Relaxed structures: amorphous Fe57B24P19

A learned potential made each cell by melting and quenching, and DFT then relaxed it at 0 K.

A cell of the glass, with its volume free (B23Fe56P19), relaxed in r2SCAN:
98
Lattice="10.0361 0 0 0 10.0361 0 0 0 10.0361" pbc="T T T"
B 0.464 3.034 0.115
Fe 5.349 8 0.215
P 6.227 2.089 0.355
Fe 7.531 3.993 0.356
P 3.749 9.792 0.411
B 1.903 2.106 0.545
Fe 0.271 0.978 0.651
Fe 3.879 2.416 0.701
Fe 1.642 8.666 0.66
P 7.157 9.179 0.664
Fe 9.207 8.738 1.066
Fe 1.886 4.008 1.445
Fe 7.887 1.102 1.458
P 1.324 6.225 1.466
Fe 5.442 0.2 1.738
P 8.805 5.276 1.711
Fe 3.466 6.795 1.657
P 3.997 4.447 1.78
Fe 9.466 3.063 1.93
B 0.606 9.72 2.26
Fe 5.757 2.818 2.385
P 5.404 7.681 2.508
B 9.612 1.095 2.629
Fe 1.704 1.612 2.582
P 8.553 7.37 2.64
P 3.914 1.505 2.833
P 6.95 4.556 2.764
Fe 0.754 7.716 2.937
P 0.973 3.87 3.426
Fe 3.661 9.35 3.386
Fe 4.882 5.122 3.586
Fe 2.25 5.847 3.589
Fe 8.929 9.561 3.639
Fe 7.772 1.741 3.94
Fe 6.889 6.519 3.946
Fe 8.834 4.532 4.036
Fe 6.589 9.102 4.008
Fe 1.36 9.73 4.175
B 0.475 5.689 4.445
B 2.207 7.805 4.426
Fe 5.404 1.307 4.495
Fe 0.136 1.963 4.469
Fe 4.314 7.342 4.477
Fe 6.596 3.746 4.936
Fe 2.8 1.623 4.984
Fe 9.111 7.278 4.97
P 4.176 3.599 5.059
B 4.842 9.331 5.094
B 3.456 5.509 5.191
Fe 1.852 3.916 5.449
B 9.785 9.469 5.447
B 8.061 9.201 5.625
B 7.758 5.499 5.807
B 9.598 5.313 5.863
Fe 5.5 5.614 5.95
B 1.053 8.396 5.869
B 6.972 2.019 6.034
Fe 3.044 8.864 5.99
Fe 1.556 6.375 6.179
Fe 6.917 7.621 6.222
B 0.459 2.388 6.363
Fe 8.585 3.429 6.364
Fe 6.181 0.131 6.453
Fe 8.734 0.952 6.488
B 3.722 6.776 6.478
B 4.931 8.17 6.463
Fe 1.156 0.408 6.669
Fe 5.114 2.475 6.697
P 3.487 0.885 7.031
Fe 3.467 4.741 7.172
Fe 9.428 8.404 7.269
B 1.869 2.38 7.401
Fe 0.588 4.191 7.445
B 6.928 6.12 7.489
B 7.606 9.262 7.453
Fe 8.827 5.801 7.712
B 5.956 8.715 7.93
Fe 6.38 4.285 7.998
Fe 5.113 6.804 8.015
Fe 1.588 8.01 8.156
Fe 3.956 9.024 8.229
Fe 0.012 2.015 8.346
Fe 7.317 2.134 8.302
P 1.865 5.698 8.475
P 4.35 3.244 8.621
B 8.737 3.775 8.576
Fe 5.05 1.023 8.774
P 0.482 9.82 8.825
Fe 7.499 7.776 8.91
Fe 2.386 0.894 9.028
Fe 8.396 0.199 9.119
Fe 2.178 3.483 9.088
P 9.685 7.204 9.364
P 3.307 7.225 9.502
Fe 4.236 5.167 9.716
P 6.432 5.897 9.665
B 8.828 2.366 9.948
Fe 0.125 5.065 9.998

A cell of the glass, with its volume free (B25Fe58P19), relaxed in r2SCAN:
102
Lattice="10.158 0 0 0 10.158 0 0 0 10.158" pbc="T T T"
Fe 7.239 6.143 0
Fe 7.02 3.297 0.227
Fe 4.588 5.556 0.25
P 2.019 1.538 0.427
B 6.924 8.236 0.481
Fe 7.888 0.016 0.566
Fe 4.313 1.637 0.818
B 4.947 3.624 0.803
P 9.295 3.223 1.025
B 9.436 6.264 1.031
Fe 3.939 7.701 1.282
Fe 2.24 9.76 1.385
Fe 0.09 1.214 1.537
Fe 0.654 4.788 1.495
B 6.084 4.858 1.483
P 2.747 5.708 1.578
B 9.523 9.31 1.663
Fe 0.728 7.568 1.856
Fe 8.178 7.562 1.992
P 4.23 9.862 2.031
Fe 8.131 4.847 2.064
Fe 3.182 3.435 2.177
P 6.771 1.062 2.27
Fe 6.209 8.93 2.329
B 8.719 0.407 2.629
Fe 5.886 3.141 2.612
P 1.001 2.881 2.658
B 9.812 5.943 2.814
P 6.516 6.399 2.826
Fe 8.356 2.472 2.944
Fe 4.533 5.429 3.006
P 1.04 9.786 3.1
Fe 5.039 0.893 3.647
Fe 1.877 5.558 3.597
B 7.349 8.19 3.841
Fe 9.28 8.93 3.785
B 4.232 2.907 3.881
Fe 9.799 4.063 4.139
Fe 3.112 9.514 4.123
Fe 10.142 1.25 4.213
B 7.303 3.868 4.2
Fe 8.373 6.325 4.234
P 0.352 7.206 4.233
Fe 7.37 0.308 4.334
P 3.942 7.149 4.374
B 3.343 1.453 4.488
Fe 2.16 3.076 4.535
B 5.537 3.913 4.502
Fe 5.687 8.622 4.905
Fe 6.063 6.035 5.185
Fe 8.346 2.344 5.443
B 9.118 10.108 5.407
B 8.269 4.697 5.482
Fe 3.864 4.919 5.453
B 7.604 7.751 5.513
B 5.56 0.387 5.614
P 1.275 4.728 5.63
Fe 2.022 6.972 5.635
B 0.384 2.585 5.735
Fe 4.5 2.463 5.887
Fe 2.013 1.191 6.014
B 6.471 1.721 6.191
Fe 9.571 8.125 6.157
Fe 6.551 3.882 6.299
P 2.325 9.07 6.272
Fe 7.475 9.96 6.638
Fe 4.145 7.61 6.658
B 6.3 7.63 6.673
B 5.45 9.198 6.759
Fe 7.936 6.163 6.928
Fe 9.819 1.004 6.985
Fe 9.336 3.772 7.097
Fe 2.667 4.001 7.382
Fe 0.739 5.624 7.474
B 2.75 6.227 7.501
B 1.265 10.073 7.597
Fe 5.315 0.765 7.726
P 3.505 1.906 7.772
Fe 7.444 2.099 7.949
Fe 5.656 6.012 7.969
Fe 1.365 8.012 8.009
P 9.489 7.091 8.191
B 4.578 9.067 8.179
P 7.323 4.398 8.394
Fe 1.48 1.895 8.46
Fe 7.234 8.174 8.516
P 8.524 0.013 8.583
Fe 5.08 3.475 8.614
B 3.768 5.261 8.585
P 0.852 3.942 8.918
Fe 3.715 7.464 8.998
Fe 2.994 10.055 8.95
Fe 9.356 2.18 9.266
Fe 9.243 5.071 9.528
Fe 1.926 5.899 9.627
Fe 0.376 10.092 9.57
P 6.197 1.266 9.685
B 5.578 7.353 9.815
Fe 2.988 3.596 9.905
Fe 9.216 8.096 10.079
P 1.834 8.218 10.128
Fe 5.243 9.401 10.117

A cell of the glass, with its volume free (B23Fe56P19), relaxed in r2SCAN:
98
Lattice="10.0264 0 0 0 10.0264 0 0 0 10.0264" pbc="T T T"
Fe 2.068 1.042 0.143
B 4.1 1.734 0.06
Fe 1.569 8.421 0.267
Fe 7.971 6.023 0.794
B 0.284 1.338 1.045
Fe 1.112 3.456 0.994
P 9.959 7.055 0.979
Fe 4.445 0.011 1.127
P 8.904 4.097 1.095
P 3.368 4.524 1.101
P 4.177 7.809 1.087
Fe 6.98 9.784 1.133
Fe 6.03 2.12 1.167
Fe 8.495 2.042 1.328
Fe 2.076 6.237 1.321
Fe 5.677 4.642 1.563
B 1.165 9.9 1.707
Fe 3.608 2.437 1.878
B 2.691 0.486 2.189
Fe 8.124 7.943 2.413
Fe 9.225 10.025 2.391
B 7.284 1.211 2.647
Fe 9.876 5.531 2.625
P 6.668 6.281 2.726
Fe 2.882 8.508 2.7
B 5.727 0.399 2.792
Fe 1.186 1.767 2.804
Fe 4.135 6.178 2.875
Fe 0.534 8.117 3.011
Fe 5.552 8.307 2.956
B 4.057 0.638 3.139
P 5.509 3.09 3.136
Fe 7.681 4.16 3.187
Fe 2.103 4.245 3.297
P 1.859 6.415 3.59
P 9.987 3.638 3.682
Fe 8.828 1.819 3.85
Fe 7.287 9.705 4.012
B 0.287 0.457 4.196
Fe 3.5 2.437 4.333
B 9.076 8.835 4.372
Fe 2.425 0.057 4.517
P 4.125 4.616 4.564
Fe 7.807 7.033 4.682
P 4.057 8.373 4.667
Fe 5.052 0.426 4.976
B 0.635 9.108 5.092
P 7.161 1.516 5.282
Fe 1.013 2.321 5.274
Fe 5.874 3.305 5.317
Fe 0.546 5.381 5.281
B 2.194 4.091 5.447
Fe 1.976 7.673 5.428
P 7.195 5.042 5.524
Fe 8.717 3.394 5.654
Fe 4.015 6.507 5.864
Fe 9.144 0.428 5.971
Fe 5.824 8.166 6.119
P 3.043 1.512 6.23
Fe 9.644 7.836 6.337
Fe 3.787 3.984 6.699
B 2.242 5.495 6.77
P 6.044 0.139 6.987
B 9.651 2.114 7.033
P 7.535 7.224 7.043
B 1.387 9.027 6.971
Fe 8.788 5.436 7.126
Fe 3.711 9.517 7.203
Fe 0.95 3.759 7.265
Fe 7.604 1.871 7.42
Fe 5.894 5.534 7.404
P 5.673 3.068 7.591
Fe 1.216 1.039 7.653
B 3.746 5.744 7.735
B 0.778 5.957 7.662
B 4.481 7.361 7.701
B 9.825 9.443 7.736
B 8.862 3.532 7.774
Fe 2.304 7.39 7.925
Fe 7.755 9.222 8.056
Fe 3.371 2.192 8.256
B 2.178 9.454 8.621
Fe 9.529 7.427 8.749
Fe 5.636 1.138 8.885
B 1.663 2.833 9.034
Fe 2.392 4.825 9.027
Fe 5.334 8.668 9.115
B 3.713 0.226 9.157
Fe 9.743 2.299 9.192
Fe 9.881 4.855 9.238
Fe 7.357 3.649 9.305
B 1.273 6.518 9.43
P 7.745 1.205 9.507
Fe 4.749 3.713 9.527
Fe 4.349 6.389 9.531
P 6.299 5.612 9.58
Fe 9.633 9.834 9.847
P 7.544 8.023 9.954

A cell of the glass, with its volume free (B25Fe58P19), relaxed in r2SCAN:
102
Lattice="10.1247 0 0 0 10.1247 0 0 0 10.1247" pbc="T T T"
Fe 2.739 7.562 0.021
Fe 8.753 9.086 0.134
Fe 5.995 3.921 0.258
B 1.641 5.718 0.356
Fe 5.039 8.584 0.369
Fe 1.308 3.617 0.518
P 7.686 1.888 0.628
Fe 3.655 5.234 0.745
B 8.279 7.147 0.77
Fe 0.363 7.476 0.954
Fe 9.81 1.675 1.097
Fe 1.382 9.732 1.147
P 2.164 1.626 1.249
B 6.972 8.375 1.218
Fe 9.482 5.355 1.334
Fe 5.735 1.851 1.733
B 5.839 9.896 1.728
Fe 6.688 6.131 1.8
P 4.056 7.202 1.836
B 9.978 3.453 1.99
B 2.323 8.219 1.958
P 4.858 3.934 2.088
Fe 3.713 9.96 2.086
Fe 7.877 3.508 2.271
P 9.721 9.846 2.254
Fe 7.666 0.31 2.386
Fe 1.925 6.093 2.508
Fe 8.465 7.868 2.701
Fe 5.767 8.19 2.935
Fe 3.496 2.073 3.102
B 10.061 6.566 3.099
Fe 0.839 8.333 3.284
P 8.24 5.669 3.36
Fe 1.487 0.713 3.51
Fe 4.58 5.772 3.503
Fe 9.613 2.152 3.672
Fe 0.096 4.596 3.716
Fe 3.27 8.169 3.833
Fe 5.46 0.407 3.885
P 1.693 3.085 4.041
Fe 5.699 3.221 3.958
P 7.383 1.875 4.081
B 3.359 0.137 4.272
P 7.215 9.133 4.367
Fe 9.3 9.912 4.403
B 2.745 6.006 4.455
Fe 8.051 4.006 4.905
Fe 7.111 6.872 4.896
B 1.646 7.323 4.868
P 5.003 7.509 5.039
Fe 3.473 4.125 5.11
Fe 9.56 7.581 5.194
P 4.668 1.922 5.3
P 5.939 4.947 5.269
B 0.451 1.093 5.428
Fe 1.59 9.358 5.623
Fe 2.548 1.66 5.746
Fe 1.259 5.551 5.846
Fe 0.383 3.134 5.915
B 9.509 4.905 6.042
Fe 4.073 9.378 6.038
Fe 8.564 1.654 6.104
B 5.92 10.094 6.104
Fe 3.268 7.017 6.355
Fe 7.787 9.277 6.438
B 9.681 9.99 6.373
Fe 6.496 3.06 6.577
B 1.145 7.418 6.587
B 8.653 3.591 6.93
B 9.787 6.371 7
B 8.217 7.342 6.961
Fe 7.689 5.386 7.11
Fe 5.965 7.438 7.118
B 6.884 0.99 7.153
P 2.857 4.819 7.21
Fe 4.967 5.156 7.175
B 2.861 0.335 7.304
Fe 4.67 1.309 7.39
Fe 0.892 0.948 7.578
Fe 9.872 8.487 7.678
B 9.644 2.529 7.773
Fe 2.172 8.63 7.927
B 2.735 1.928 8.041
Fe 1.395 3.478 8.228
B 7.89 8.483 8.35
P 5.141 3.415 8.38
Fe 1.402 6.267 8.389
P 4.225 8.155 8.382
Fe 6.083 9.57 8.364
Fe 8.616 0.632 8.451
Fe 6.538 1.842 8.98
Fe 9.107 6.489 8.976
B 0.2 2.038 9.271
P 5.268 5.749 9.267
P 0.697 9.674 9.291
Fe 3.024 0.244 9.419
Fe 8.942 3.607 9.455
B 0.341 5.043 9.549
Fe 6.811 7.33 9.547
Fe 3.648 2.618 9.908
P 7.565 5.299 10.043
P 5.088 0.635 10.091
